Relaxed structures from a DFT study of these cases:
- the reaction Hf(tfac)2* + Htfac(g) → Hf(tfac)3* + H* (on O) (tfac = trifluoroacetylacetonate) at a top Hf atom (originally bonded to 6 O) on bare monoclinic HfO2(-111)
- a top Hf atom (originally bonded to 6 O) carrying 2 tfac (the surface has 2 H on its O atoms; tfac = trifluoroacetylacetonate) on bare monoclinic HfO2(-111)
- a top Hf atom (originally bonded to 6 O) carrying 3 tfac (the surface has 3 H on its O atoms; tfac = trifluoroacetylacetonate) on bare monoclinic HfO2(-111)

They can include metastable forms and reference structures, such as a clean host or a free molecule. Learned potentials proposed many of the starting structures, and made any amorphous part.

A slab (C15F9H15Hf36O78), relaxed in r2SCAN+rVV10 with the first 36 atoms held:
153
Lattice="11.8704 0 0 -4.9449 11.0328 0 0 0 27.5" pbc="T T F"
O 7.925 3.174 6
O 2.319 6.852 6
O -3.286 10.529 6
O 10.59 0.415 6.448
O 4.985 4.093 6.448
O -0.62 7.771 6.448
O 4.385 0.5 6.553
O -1.22 4.177 6.553
O 5.045 7.855 6.553
O 8.164 0.628 6.949
Hf 9.442 2.306 6.904
O 2.559 4.306 6.949
Hf 3.837 5.984 6.904
O -3.046 7.983 6.949
Hf -1.768 9.662 6.904
O 1.771 1.988 7.136
O 8.036 5.665 7.136
O 2.431 9.343 7.136
Hf 3.791 2.556 7.16
Hf -1.815 6.234 7.16
Hf 4.451 9.911 7.16
Hf 6.25 0.095 7.445
Hf 0.579 0.316 7.425
Hf 0.645 3.773 7.445
Hf 6.844 3.994 7.425
Hf 6.91 7.45 7.445
Hf 1.239 7.671 7.425
O 5.826 2.099 7.943
O 0.221 5.776 7.943
O 6.486 9.454 7.943
O -0.571 2.208 8.154
O 5.695 5.886 8.154
O 0.089 9.564 8.154
O 8.513 3.061 8.492
O 2.908 6.738 8.492
O -2.697 10.416 8.492
O 3.717 2.889 9.129
O -1.877 6.562 9.132
O 4.388 10.225 9.131
O 6.628 0.164 9.492
O 1.026 3.851 9.495
O 7.303 7.516 9.506
O 0.242 0.263 9.718
O 6.502 3.943 9.74
O 0.893 7.625 9.724
Hf 5.493 2.02 10.042
Hf 6.156 9.368 10.028
Hf -0.134 5.702 10.051
O 4.203 0.446 10.223
Hf -0.285 2.227 10.239
O -1.377 4.088 10.27
Hf 5.984 5.903 10.284
O 4.899 7.771 10.259
Hf 0.378 9.594 10.264
O 9.64 1.656 10.525
Hf 8.531 3.48 10.52
O 4.033 5.355 10.539
Hf 2.928 7.207 10.487
Hf -2.683 10.895 10.508
O -1.574 9.053 10.572
Hf 2.752 3.775 10.741
Hf 8.356 0.094 10.758
Hf -2.824 7.452 10.754
O 1.718 1.858 11.106
O 8.081 5.486 11.079
O 2.441 9.184 11.064
O 7.209 1.894 11.277
O 1.624 5.61 11.285
O -3.983 9.283 11.297
O 4.498 2.955 11.604
O -1.076 6.622 11.612
O 5.194 10.265 11.601
O 0.428 10.095 12.246
O -0.335 2.49 12.302
O 6.035 6.216 12.33
O 3.287 7.203 12.605
O -2.458 10.983 12.648
H -1.164 2.814 12.688
O 8.744 3.482 12.654
O 8.075 0.019 12.859
O 2.375 3.689 12.86
O -3.18 7.338 12.854
Hf 7.836 5.311 13.249
Hf 2.067 9.179 13.329
Hf 1.368 1.77 13.374
Hf 2.046 5.697 13.38
Hf -3.57 9.339 13.416
Hf 7.62 1.992 13.524
O 5.635 1.485 13.557
Hf 4.475 3.222 13.566
Hf -1.126 7.011 13.609
O 0.939 7.508 13.555
O 6.34 8.686 13.639
Hf 5.173 10.422 13.568
O 0.096 5.235 13.741
O 0.245 0.053 13.844
O 6.5 3.808 13.794
Hf 5.031 7.097 13.794
Hf -0.522 10.881 13.805
O -1.571 9.021 13.997
O 3.986 5.236 14.147
O 9.612 1.279 14.287
O 3.234 1.732 14.331
O -2.292 5.433 14.35
O 3.936 8.959 14.304
H 10.312 1.779 14.737
O 0.991 10.018 14.752
O 0.209 2.722 14.864
O 6.707 6.288 14.885
H 7.23 6.994 15.293
Hf -0.629 4.377 15.353
O 7.362 1.694 15.633
O -3.554 8.621 15.599
O 1.654 5.311 15.762
O -0.878 6.952 15.874
O 9.375 3.59 16.155
F 3.818 6.929 16.171
F 1.738 0.439 16.65
F 4.801 1.177 16.606
C -2.926 9.119 16.576
C 6.978 2.128 16.747
C 2.394 5.056 16.76
F 4.787 5.082 16.847
H 8.841 6.09 16.813
C -0.725 7.839 16.771
H 1.348 8.127 16.83
C 8.536 4.016 17.003
C 3.706 5.846 16.979
F 6.903 10.267 17.042
C -1.683 8.823 17.12
C -3.644 10.331 17.22
C 5.88 1.278 17.409
C 7.417 3.261 17.406
O -0.191 4.113 17.425
C 0.562 7.828 17.532
C 8.752 5.361 17.623
F 6.32 0.042 17.662
C 2.123 4.167 17.788
H 0.778 6.815 17.876
H -1.394 9.453 17.95
C 0.829 3.706 18.062
H -2.173 5.37 18.172
F 3.723 6.341 18.232
H 6.868 3.597 18.272
H 7.937 5.647 18.284
H 0.565 8.518 18.371
H 2.91 3.946 18.496
F -3.422 10.442 18.545
F 5.441 1.796 18.575
H 0.154 1.848 18.771
C 0.578 2.764 19.19
H 1.481 2.519 19.744
H -0.176 3.184 19.859

A slab (C15F9H15Hf36O78), relaxed in r2SCAN+rVV10 with the first 36 atoms held:
153
Lattice="11.8704 0 0 -4.9449 11.0328 0 0 0 27.5" pbc="T T F"
O 7.925 3.174 6
O 2.319 6.852 6
O -3.286 10.529 6
O 10.59 0.415 6.448
O 4.985 4.093 6.448
O -0.62 7.771 6.448
O 4.385 0.5 6.553
O -1.22 4.177 6.553
O 5.045 7.855 6.553
O 8.164 0.628 6.949
Hf 9.442 2.306 6.904
O 2.559 4.306 6.949
Hf 3.837 5.984 6.904
O -3.046 7.983 6.949
Hf -1.768 9.662 6.904
O 1.771 1.988 7.136
O 8.036 5.665 7.136
O 2.431 9.343 7.136
Hf 3.791 2.556 7.16
Hf -1.815 6.234 7.16
Hf 4.451 9.911 7.16
Hf 6.25 0.095 7.445
Hf 0.579 0.316 7.425
Hf 0.645 3.773 7.445
Hf 6.844 3.994 7.425
Hf 6.91 7.45 7.445
Hf 1.239 7.671 7.425
O 5.826 2.099 7.943
O 0.221 5.776 7.943
O 6.486 9.454 7.943
O -0.571 2.208 8.154
O 5.695 5.886 8.154
O 0.089 9.564 8.154
O 8.513 3.061 8.492
O 2.908 6.738 8.492
O -2.697 10.416 8.492
O 3.718 2.888 9.131
O -1.875 6.568 9.133
O 4.39 10.232 9.131
O 6.627 0.168 9.49
O 1.027 3.852 9.495
O 7.305 7.516 9.508
O 0.242 0.264 9.722
O 6.501 3.942 9.74
O 0.89 7.623 9.727
Hf 5.494 2.018 10.043
Hf -0.139 5.703 10.049
Hf 6.158 9.37 10.03
O 4.2 0.448 10.223
Hf -0.284 2.23 10.238
O -1.383 4.089 10.253
Hf 5.984 5.901 10.278
O 4.901 7.772 10.252
Hf 0.377 9.596 10.264
O 9.646 1.659 10.543
Hf 8.53 3.482 10.521
O 4.03 5.355 10.537
Hf 2.929 7.213 10.481
Hf -2.684 10.896 10.514
O -1.571 9.052 10.583
Hf 2.755 3.769 10.739
Hf 8.355 0.095 10.758
Hf -2.822 7.45 10.763
O 1.717 1.86 11.111
O 8.082 5.487 11.078
O 2.437 9.191 11.052
O 7.208 1.891 11.279
O 1.622 5.604 11.287
O -3.981 9.284 11.296
O 4.505 2.96 11.612
O -1.077 6.601 11.624
O 5.184 10.256 11.604
O 0.432 10.113 12.242
O -0.306 2.566 12.294
O 6.033 6.2 12.322
O 3.289 7.219 12.579
H -1.137 2.876 12.685
O 8.727 3.489 12.653
O -2.462 10.997 12.659
O 8.067 0.011 12.861
O 2.395 3.698 12.866
O -3.183 7.337 12.862
Hf 7.836 5.314 13.251
Hf 2.068 9.181 13.321
Hf 1.346 1.777 13.393
Hf 2.044 5.698 13.352
Hf -3.57 9.343 13.424
Hf 7.621 1.99 13.53
O 0.942 7.51 13.523
O 5.619 1.5 13.566
Hf 4.475 3.233 13.573
Hf -1.12 7.013 13.627
O 6.339 8.693 13.628
Hf 5.162 10.421 13.572
O 0.23 0.061 13.811
O 6.494 3.814 13.819
Hf 5.029 7.11 13.764
Hf -0.524 10.882 13.805
O 0.141 5.263 13.864
O -1.563 9.026 13.973
O 9.621 1.292 14.249
O 3.952 5.317 14.198
O 3.222 1.752 14.345
O -2.282 5.421 14.339
O 3.93 8.941 14.325
H 10.359 1.795 14.651
O 0.987 10.006 14.743
O 0.088 2.66 14.871
O 6.684 6.298 14.888
H 7.212 6.998 15.301
Hf -0.682 4.346 15.403
O 7.363 1.587 15.609
O -3.557 8.676 15.585
O -0.916 7.03 15.841
O 1.551 4.715 15.965
O 9.257 3.585 16.127
H 4.17 4.798 16.332
H 3.72 3.087 16.4
F 1.71 0.477 16.575
F 4.827 0.918 16.627
C -2.937 9.168 16.578
C 6.944 2.019 16.716
C -0.742 7.894 16.75
H 8.962 6.067 16.791
H 1.224 8.548 16.812
C 8.363 4.018 16.91
C 3.64 4.051 16.922
C 2.182 4.354 17.006
F 6.892 10.307 17.047
C -1.708 8.86 17.137
C -3.653 10.387 17.202
C 7.288 3.2 17.335
C 5.923 1.102 17.404
C 0.581 7.912 17.435
O -0.641 4.62 17.523
C 8.425 5.407 17.47
H 1.009 6.911 17.458
H 7.418 5.785 17.64
F 1.507 10.934 17.649
H 4.084 3.933 17.907
H -1.423 9.472 17.981
H 6.719 3.527 18.192
C 1.562 4.209 18.272
C 0.217 4.423 18.437
H 8.956 5.393 18.424
H 0.541 8.344 18.433
F -3.402 10.545 18.51
F 5.475 1.593 18.574
H 2.172 3.979 19.131
C -0.388 4.498 19.84
F -1.472 3.717 19.935
F -0.782 5.764 20.086
F 0.468 4.142 20.803

A slab (C15F9H15Hf36O78), relaxed in r2SCAN+rVV10 with the first 36 atoms held:
153
Lattice="11.8704 0 0 -4.9449 11.0328 0 0 0 27.5" pbc="T T F"
O 7.925 3.174 6
O 2.319 6.852 6
O -3.286 10.529 6
O 10.59 0.415 6.448
O 4.985 4.093 6.448
O -0.62 7.771 6.448
O 4.385 0.5 6.553
O -1.22 4.177 6.553
O 5.045 7.855 6.553
O 8.164 0.628 6.949
Hf 9.442 2.306 6.904
O 2.559 4.306 6.949
Hf 3.837 5.984 6.904
O -3.046 7.983 6.949
Hf -1.768 9.662 6.904
O 1.771 1.988 7.136
O 8.036 5.665 7.136
O 2.431 9.343 7.136
Hf 3.791 2.556 7.16
Hf -1.815 6.234 7.16
Hf 4.451 9.911 7.16
Hf 6.25 0.095 7.445
Hf 0.579 0.316 7.425
Hf 0.645 3.773 7.445
Hf 6.844 3.994 7.425
Hf 6.91 7.45 7.445
Hf 1.239 7.671 7.425
O 5.826 2.099 7.943
O 0.221 5.776 7.943
O 6.486 9.454 7.943
O -0.571 2.208 8.154
O 5.695 5.886 8.154
O 0.089 9.564 8.154
O 8.513 3.061 8.492
O 2.908 6.738 8.492
O -2.697 10.416 8.492
O 3.718 2.89 9.129
O -1.876 6.564 9.133
O 4.387 10.224 9.13
O 6.628 0.166 9.492
O 1.026 3.852 9.495
O 7.304 7.513 9.506
O 0.242 0.263 9.716
O 6.503 3.944 9.741
O 0.893 7.624 9.726
Hf 5.492 2.021 10.043
Hf 6.156 9.366 10.026
Hf -0.135 5.704 10.054
O 4.202 0.446 10.222
Hf -0.288 2.228 10.235
O -1.379 4.089 10.265
Hf 5.986 5.903 10.289
O 4.901 7.77 10.261
Hf 0.38 9.593 10.264
O 9.638 1.658 10.524
Hf 8.53 3.482 10.521
O 4.033 5.354 10.538
Hf 2.929 7.208 10.489
Hf -2.683 10.89 10.502
O -1.571 9.051 10.572
Hf 2.753 3.778 10.739
Hf 8.354 0.094 10.756
Hf -2.822 7.449 10.759
O 1.717 1.857 11.1
O 8.083 5.486 11.084
O 2.443 9.184 11.063
O 7.209 1.899 11.28
O 1.624 5.609 11.289
O -3.982 9.28 11.29
O 4.496 2.954 11.606
O -1.076 6.616 11.622
O 5.192 10.269 11.592
O 0.433 10.099 12.243
O -0.335 2.5 12.296
O 6.037 6.209 12.335
O 3.291 7.2 12.606
O -2.465 10.985 12.641
H -1.164 2.825 12.681
O 8.752 3.488 12.663
O 8.073 0.019 12.857
O 2.373 3.684 12.858
O -3.18 7.336 12.861
Hf 1.376 1.763 13.34
Hf 7.846 5.315 13.261
Hf 2.066 9.18 13.339
Hf 2.047 5.696 13.381
Hf -3.575 9.34 13.416
Hf 7.621 1.997 13.525
O 0.941 7.507 13.544
O 5.634 1.49 13.559
Hf 4.474 3.22 13.569
Hf -1.122 7.014 13.624
O 6.333 8.683 13.614
Hf 5.168 10.421 13.557
O 0.239 0.056 13.834
O 6.499 3.813 13.791
O 0.102 5.238 13.771
Hf 5.03 7.095 13.795
Hf -0.521 10.881 13.798
O -1.57 9.026 13.98
O 3.982 5.229 14.141
O 9.61 1.276 14.285
O 3.224 1.721 14.336
O 3.938 8.96 14.305
O -2.282 5.449 14.384
H 10.321 1.777 14.717
O 0.988 10.029 14.748
O 0.216 2.689 14.854
O 6.713 6.298 14.891
H 7.235 7.004 15.299
Hf -0.597 4.338 15.372
O 7.369 1.73 15.634
O -3.588 8.738 15.584
O 1.635 5.269 15.787
O -0.867 7.076 15.903
O 9.4 3.586 16.164
F 3.832 6.891 16.16
H 1.308 0.331 16.359
C -3 9.337 16.534
F 4.798 1.239 16.597
C 6.985 2.167 16.747
C 2.388 5.028 16.781
F 4.776 5.031 16.829
H 8.867 6.097 16.837
C -0.859 7.964 16.804
C 8.572 4.025 17.017
C 3.707 5.817 16.976
F 1.496 7.911 17.094
C -1.757 8.983 17.106
C -3.691 10.551 17.094
H 7.118 10.334 17.23
C 5.88 1.324 17.403
C 7.438 3.289 17.413
O -0.165 3.966 17.427
F 6.311 0.086 17.643
C 8.82 5.36 17.644
C 2.142 4.142 17.816
C 0.344 7.832 17.761
H -1.454 9.604 17.935
H -3.249 10.896 18.026
C 0.861 3.658 18.103
H -2.079 5.365 18.146
F 3.754 6.312 18.225
H 6.892 3.629 18.28
H 8.038 5.639 18.347
F 0.301 6.612 18.353
H 2.93 3.965 18.535
F 5.443 1.839 18.571
F 0.377 8.734 18.749
H 0.09 1.91 19.009
C 0.626 2.811 19.312
H 1.55 2.543 19.82
H -0.027 3.351 20.002
